Relaxed structures: amorphous Si66Al23B11 oxide

A learned potential made each cell by melting and quenching, and DFT then relaxed it at 0 K.

A cell of the glass, with its volume free (Al8B4O64Si23), relaxed in r2SCAN+rVV10:
99
Lattice="11.4183 0 0 0 11.4183 0 0 0 11.4183" pbc="T T T"
O 6.294 1.734 0.048
O 7.08 10.108 0.044
O 2.41 3.205 0.32
O 9.769 5.65 0.304
O 2.92 10.002 0.447
O 3.652 7.514 0.473
O 0.012 1.791 0.906
O 8.725 2.923 0.891
O 0.461 10.404 0.927
Si 11.195 5.573 1.018
Si 7.445 1.877 1.164
O 9.477 9.626 1.28
Si 7.994 10.244 1.349
O 8.158 0.447 1.446
Si 3.411 8.815 1.424
Al 10.333 2.722 1.849
O 11.148 4.22 1.93
O 4.806 9.224 2.093
Si 10.782 10.16 2.056
O 0.101 6.627 2.256
O 6.832 2.277 2.631
O 2.384 8.551 2.646
O 7.318 9.514 2.631
O 10.459 0.085 2.889
O 11.306 9.146 3.194
Si 5.821 9.77 3.2
O 5.724 11.392 3.257
O 9.958 2.422 3.601
Si 0.361 5.887 3.663
Si 6.747 1.122 3.766
O 1.699 4.923 3.788
Si 1.302 8.74 3.819
Si 9.787 0.837 4.147
O 8.194 0.541 4.21
O 10.537 5.317 4.483
O 1.06 7.238 4.565
O 5.534 9.164 4.647
O 3.12 2.889 4.924
Al 10.266 3.659 4.98
Si 1.833 3.895 5.041
O 1.737 9.734 5.007
O 6.056 1.62 5.145
O 0.472 3.16 5.374
O 10.534 0.518 5.516
O 3.636 7.586 5.618
O 8.91 3.198 5.976
Al 2.164 6.858 5.985
Si 5.005 8.362 5.967
B 5.844 0.75 6.17
Si 3.38 1.876 6.185
O 2.033 1.057 6.315
O 2.142 5.003 6.298
O 7.602 5.123 6.332
O 6.149 7.27 6.294
Al 1.637 10.821 6.312
O 4.465 0.554 6.445
B 7.794 3.768 6.48
O 6.687 0.037 6.915
O 6.796 3.044 7.148
Si 6.535 6.005 7.174
O 4.838 9.36 7.199
Al 10.445 0.445 7.265
O 4.005 2.825 7.314
O 1.363 6.911 7.529
O 5.231 5.08 7.561
O 0.364 10.635 7.578
O 9.105 10.982 7.815
Si 5.383 3.501 7.858
Si 1.462 5.332 7.885
O 2.573 10.42 7.925
O 0.082 4.49 8.006
Al 4.338 10.773 8.009
O 10.847 1.874 8.102
Si 7.61 11.128 8.248
O 7.16 6.392 8.596
B 1.328 10.328 8.552
Si 10.907 3.238 8.906
O 7.055 9.743 8.905
O 2.468 4.952 9.064
O 4.881 0.341 9.345
O 7.384 0.953 9.269
O 5.509 2.933 9.363
O 9.562 3.64 9.65
O 1.11 9.973 9.821
Si 5.959 1.458 9.882
O 0.687 3.081 10.072
Si 6.76 6.259 10.163
Si 6.671 9.061 10.317
O 5.138 6.365 10.448
O 5.061 8.746 10.383
Al 1.926 4.478 10.635
O 7.391 7.668 10.721
O 7.263 4.916 10.822
O 1.861 0.75 10.857
B 4.59 7.53 10.889
Al 8.856 4.348 11.052
Si 1.587 10.632 11.241
Si 1.246 2.152 11.376
O 0.983 5.68 11.389

A cell of the glass, with its volume free (Al8B4O64Si23), relaxed in r2SCAN+rVV10:
99
Lattice="11.1465 0 0 0 11.1465 0 0 0 11.1465" pbc="T T T"
O 2.612 10.751 0.019
O 0.001 8.764 0.273
Si 10.844 1.783 0.403
O 11.124 0.191 0.52
O 6.678 6.319 0.565
O 5.38 8.708 0.814
O 4.155 6.345 1.131
O 4.341 0.304 1.339
O 2.888 3.901 1.269
Si 5.559 7.189 1.324
B 2.846 10.956 1.604
Al 5.468 10.123 1.769
O 10.895 7.076 1.915
Si 10.638 8.728 1.899
O 10.705 2.009 2.044
Si 3.797 5.023 1.993
O 7.028 10.812 2.008
O 10.148 4.37 2.052
O 9.065 9.143 2.052
O 2.058 0.756 2.172
O 2.896 9.653 2.158
O 5.206 4.336 2.402
Al 0.425 0.388 2.659
B 10.076 3.193 2.683
O 0.301 9.766 2.784
O 5.958 7.3 2.892
Si 8.231 10.259 2.893
Al 10.123 5.814 3.088
O 2.967 5.498 3.295
B 5.956 3.957 3.454
O 8.796 6.766 3.531
O 4.878 9.972 3.535
O 9.158 0.161 3.642
O 6.151 2.64 3.719
Si 3.254 9.5 3.718
O 9.499 2.911 3.842
Al 7.335 7.449 3.905
O 3.311 7.994 4.144
O 7.363 9.38 4.133
O 6.506 4.857 4.346
O 0.376 0.862 4.45
O 10.927 5.256 4.506
Si 3.135 6.462 4.578
Al 9.787 1.44 4.686
Si 5.966 10.11 4.783
O 2.535 10.488 4.754
O 6.152 0.506 5.005
Si 5.826 2.073 5.203
O 4.289 2.528 5.51
O 1.761 3.803 5.528
O 4.378 5.932 5.451
O 1.83 6.437 5.479
Si 1.415 0.205 5.573
Si 5.95 5.662 5.617
O 6.755 7.106 5.572
Si 0.825 5.168 5.677
O 5.375 9.366 6.025
O 9.449 1.756 6.322
Si 2.855 2.848 6.255
O 2.148 1.38 6.404
O 6.855 2.513 6.355
O 0.545 10.392 6.517
O 6.226 5.001 7.041
Al 6.292 8.239 6.953
Si 8.114 1.896 7.186
O 0.255 5.402 7.201
O 7.707 0.373 7.575
O 3.224 3.581 7.638
O 0.441 8.014 7.649
O 7.706 8.895 7.604
Si 0.196 9.6 7.897
O 5.396 7.282 8.027
O 2.508 6.193 8.163
Si 0.893 6.541 8.212
Si 8.231 10.187 8.347
Si 5.92 5.828 8.427
O 9.845 10.031 8.401
O 8.308 2.792 8.532
Si 3.216 4.832 8.679
O 1.153 10.106 9.076
O 4.736 5.046 9.197
O 7.308 5.899 9.22
O 0.468 6.477 9.76
O 7.531 10.459 9.817
O 2.366 4.344 9.942
O 5.233 11.141 10.05
B 6.612 0.295 10.075
Si 8.13 2.662 10.135
O 6.94 1.577 10.409
O 3.522 2.046 10.577
O 9.522 2.093 10.745
Si 7.783 5.668 10.748
Al 0.932 10.177 10.748
Si 3.974 0.548 10.88
O 7.805 4.035 10.9
O 0.977 2.562 11.031
Si 2.451 3.201 11.036
O 9.179 6.362 11.036
Al 10.759 6.951 11.142

A cell of the glass, with its volume free (Al8B4O64Si23), relaxed in r2SCAN+rVV10:
99
Lattice="10.8443 0 0 0 10.8443 0 0 0 10.8443" pbc="T T T"
Si 6.328 1.7 0.072
Al 0.692 2.473 0.134
Si 5.171 9.711 0.281
Si 2.593 5.046 0.612
O 1.206 5.886 0.635
Si 0.384 9.236 0.607
O 1.708 10.171 0.595
O 2.055 3.461 0.804
O 6.266 8.716 0.926
O 9.898 10.11 0.882
O 8.143 4.024 1.227
O 6.408 6.168 1.474
O 4.199 10.032 1.534
O 3.046 1.456 1.587
O 6.479 1.728 1.716
Si 2.755 10.717 1.706
O 3.506 5.524 1.813
O 0.535 8.139 1.795
O 9.693 6.104 1.879
Si 0.417 6.533 1.901
O 0.71 1.977 1.954
B 2.268 2.548 1.976
Si 6.55 7.644 2.113
Si 8.844 4.841 2.44
Al 9.186 10.428 2.376
O 9.132 1.432 2.521
Al 5.044 5.706 2.47
Si 7.443 1.444 2.96
O 7.788 8.129 3.005
Si 10.439 2.326 3.12
O 2.533 3.247 3.137
O 10.003 3.843 3.054
O 2.106 10.362 3.125
O 7.538 10.663 3.229
O 1.118 6.052 3.29
O 5.286 7.355 3.254
O 5.071 4.354 3.65
O 7.789 5.117 3.609
O 9.832 9.766 3.802
O 7.301 2.412 4.178
Si 3.728 3.461 4.182
Al 6.737 4.029 4.448
Al 7.916 9.196 4.384
O 4.484 2.063 4.452
O 0.016 1.837 4.592
O 10.484 7.676 4.591
B 10.696 9.021 4.586
Si 2.396 9.985 4.668
Si 0.653 6.427 4.796
O 3.496 8.856 4.803
Al 4.911 7.919 4.914
O 0.916 9.617 5.238
B 4.239 1.03 5.299
O 6.256 9.132 5.263
O 2.999 0.47 5.394
O 3.106 4.065 5.509
O 10.773 5.149 5.457
O 1.877 6.92 5.727
O 8.763 9.142 5.909
O 5.309 0.639 6.034
O 5.005 6.592 6.014
O 6.543 4.403 6.088
Si 10.614 1.858 6.226
B 9.986 4.635 6.447
O 9.535 0.735 6.606
Si 5.947 10.12 6.586
O 10 3.284 6.668
Si 5.783 5.526 6.929
O 1.146 1.599 7.04
Si 8.815 10.219 7.088
Al 3.008 4.312 7.185
O 9.189 5.436 7.187
Si 1.731 7.025 7.356
O 7.251 10.537 7.423
O 4.896 9.305 7.46
O 0.218 7.523 7.643
O 4.677 4.662 7.838
O 1.957 5.505 7.827
O 6.807 6.262 7.95
O 2.688 8.154 8.021
O 2.934 0.017 8.33
Si 2.099 1.421 8.347
O 3.099 2.787 8.251
O 9.557 9.604 8.375
Si 8.285 5.838 8.459
Si 3.629 9.382 8.464
Si 10.158 8.165 8.806
O 8.976 7.119 9.174
Al 4.308 3.722 9.344
O 8.108 4.611 9.486
O 1.289 1.52 9.71
O 4.235 9.117 9.944
O 3.418 4.967 10.111
O 0.276 8.445 10.063
O 7.785 2.116 10.334
O 5.245 2.731 10.349
O 5.931 0.175 10.543
O 10.144 3.308 10.558
Si 8.57 3.528 10.582

A cell of the glass, with its volume free (Al8B4O64Si23), relaxed in r2SCAN+rVV10:
99
Lattice="11.2316 0 0 0 11.2316 0 0 0 11.2316" pbc="T T T"
O 6.072 5.26 0.081
O 8.399 6.524 0.076
Si 0.476 2.025 0.21
O 5.321 2.501 0.25
Si 9.812 7.265 0.27
O 5.726 11.052 0.367
O 3.295 4.377 0.501
Si 7.701 5.149 0.571
Al 9.678 9.7 0.913
Al 4.935 4.01 0.953
O 6.192 8.556 1.158
O 8.139 10.276 1.274
Si 4.763 7.843 1.366
Si 6.575 10.131 1.39
O 10.888 10.662 1.533
O 0.745 1.71 1.774
O 10.112 7.975 1.818
O 3.704 8.878 1.94
O 4.88 6.439 2.071
B 2.396 9.241 2.147
O 7.637 5.246 2.157
O 1.491 8.195 2.248
O 2.122 10.567 2.2
Si 0.744 0.208 2.399
O 5.429 4.021 2.694
O 6.071 10.429 2.893
Al 6.18 5.73 3.017
Si 0.094 7.935 3.03
O 5.652 1.457 3.437
O 11.115 6.449 3.648
B 5.643 0.131 3.75
O 0.53 0.316 3.989
Si 5.647 2.981 3.984
O 0.055 9.034 4.2
O 6.334 6.744 4.381
O 7.13 3.338 4.568
O 9.506 4.54 4.626
O 8.828 7.192 4.669
Si 10.008 6.086 4.796
O 4.431 3.342 4.94
O 2.515 10.034 4.929
Si 0.909 10.269 4.952
O 5.278 10.896 5.008
Si 7.365 7.557 5.322
Si 8.472 3.597 5.471
O 7.188 9.131 5.581
Al 3.981 9.885 5.777
O 9.108 2.25 6.097
O 4.19 8.211 6.192
O 10.648 6.286 6.273
Al 6.522 10.524 6.345
O 0.461 10.473 6.43
Al 4.104 3.016 6.589
O 8.071 4.464 6.762
O 7.279 6.914 6.818
O 4.176 1.358 6.868
O 7.323 0.637 7.015
O 5.524 3.693 7.406
O 5.009 10.32 7.379
Si 8.703 1.379 7.454
O 2.768 3.663 7.565
O 3.12 6.275 7.578
O 10.045 8.599 7.609
Si 7.862 5.722 7.687
Si 10.36 7.063 7.67
Si 4.05 7.642 7.66
Al 10.781 10.17 7.847
O 9.721 0.29 7.978
Si 4.408 0.444 8.14
B 5.634 4.469 8.421
Si 3.011 4.945 8.424
O 9.182 6.21 8.461
O 0.469 6.74 8.552
O 5.344 7.336 8.564
O 2.942 0.158 8.709
O 8.614 2.494 8.708
O 3.145 8.561 8.673
O 6.737 5.234 8.84
O 4.5 4.863 9.247
O 0.622 10.153 9.232
O 5.382 1.004 9.301
O 1.996 5.119 9.805
Si 1.86 10.944 9.806
Al 5.466 6.327 9.955
Si 0.899 6.453 10.032
Si 8.717 2.45 10.329
Si 3.038 8.476 10.261
O 1.427 1.048 10.599
O 1.83 7.526 10.731
O 9.801 8.664 10.736
Si 5.979 1.21 10.8
O 7.595 1.389 10.793
O 2.751 9.947 10.814
O 10.179 2.031 10.92
O 4.337 7.569 10.948
O 8.358 3.89 11.045
B 2.182 4.219 11.076
O 10.959 6.167 11.097
O 1.061 3.537 11.226

A cell of the glass, with its volume free (Al8B4O66Si24), relaxed in r2SCAN+rVV10:
102
Lattice="11.3794 0 0 0 11.3794 0 0 0 11.3794" pbc="T T T"
Si 2.777 7.121 0.016
O 8.317 9.023 0.083
O 6.888 6.49 0.339
O 6.494 10.875 0.345
Al 4.904 0.03 0.384
O 4.313 6.804 0.411
O 10.954 8.726 0.414
Al 10.809 0.605 0.686
O 1.237 0.376 0.849
O 8.773 4.906 0.904
O 4.978 3.749 0.975
O 11.328 4.998 0.955
O 1.739 6.919 1.251
Si 7.71 5.923 1.604
O 3.733 11.201 1.581
Si 0.723 5.904 2.028
Al 0.251 8.673 1.963
Si 2.208 11.1 2.039
O 10.209 0.483 2.298
O 1.624 9.63 2.264
Si 5.307 4.25 2.488
O 6.697 5.042 2.504
O 8.408 7.015 2.523
O 11.175 7.064 2.748
O 4.134 5.208 3.048
O 10.246 9.314 3.061
O 1.535 5.092 3.161
O 1.997 0.569 3.423
O 5.433 2.916 3.351
Al 9.62 7.669 3.527
Si 10.027 10.888 3.564
Si 2.869 5.698 3.905
O 2.718 7.324 3.899
O 8.605 10.936 4.327
O 11.159 11.193 4.691
O 6.635 1.176 4.812
Si 1.38 11.306 4.783
Si 5.724 2.503 4.889
O 2.001 9.828 4.925
O 9.478 7.562 5.213
Si 2.483 8.313 5.167
O 2.996 5.221 5.446
Si 7.898 0.454 5.491
O 4.337 2.224 5.598
O 10.901 2.801 5.614
O 6.527 3.73 5.598
O 3.931 8.42 5.916
O 8.927 1.553 6.034
B 9.616 2.739 6.035
O 1.71 0.921 6.075
O 1.439 7.635 6.18
O 7.624 6.057 6.302
O 9.001 3.865 6.524
Si 7.517 4.479 6.629
Si 8.733 7.218 6.584
Al 3.46 1.28 6.713
Al 0.727 2.327 6.722
O 7.37 10.954 6.73
O 3.877 10.973 6.76
Si 2.988 4.606 6.923
O 2.223 3.211 6.973
Si 4.136 9.472 7.132
O 7.988 8.499 7.214
O 4.436 4.667 7.61
O 9.767 6.725 7.749
Si 7.119 9.73 7.744
Al 1.806 7.512 7.832
O 5.577 9.229 7.759
O 2.154 5.658 7.989
O 6.941 4.363 8.159
O 2.932 8.946 8.25
O 3.978 1.713 8.334
O 11.306 2.253 8.26
Si 5.531 4.806 8.793
O 0.606 7.431 9.015
Si 10.392 7.313 9.123
O 7.398 10.212 9.266
B 1.849 5.231 9.362
O 5.534 6.293 9.437
O 9.859 8.805 9.42
O 1.127 4.136 9.61
Si 11.354 2.956 9.676
Si 3.808 1.269 9.809
Al 2.645 9.899 9.801
O 1.448 11.143 9.866
O 5.136 3.804 9.995
O 4.062 11.03 10.151
O 10.078 3.719 10.324
O 2.466 5.957 10.302
O 10.026 6.322 10.368
O 2.506 1.781 10.593
O 5.825 8.61 10.62
B 1.436 0.86 10.746
O 0.174 1.751 10.805
Si 7.028 9.702 10.772
Si 5.647 7.037 10.889
O 2.636 8.618 10.911
Si 9.807 9.429 10.925
O 4.963 1.743 10.997
O 9.929 11.022 10.978
B 5.063 3.159 11.168
Si 10.038 5.016 11.303
